Relaxed crystal structures

Rb2BaPb (Fm-3m), relaxed in r2SCAN+rVV10:
{"group": "Fm-3m", "cell": {"a": 8.852}, "sites": [["Rb", "8c", 0.25, 0.25, 0.25], ["Ba", "4b", 0.5, 0.5, 0.5], ["Pb", "4a", 0, 0, 0]]}

Rb2CuScF6 (Fm-3m), relaxed in r2SCAN+rVV10:
{"group": "Fm-3m", "cell": {"a": 8.446}, "sites": [["Rb", "8c", 0.25, 0.25, 0.25], ["Sc", "4a", 0, 0, 0], ["Cu", "4b", 0.5, 0.5, 0.5], ["F", "24e", 0.2385, 0, 0]]}
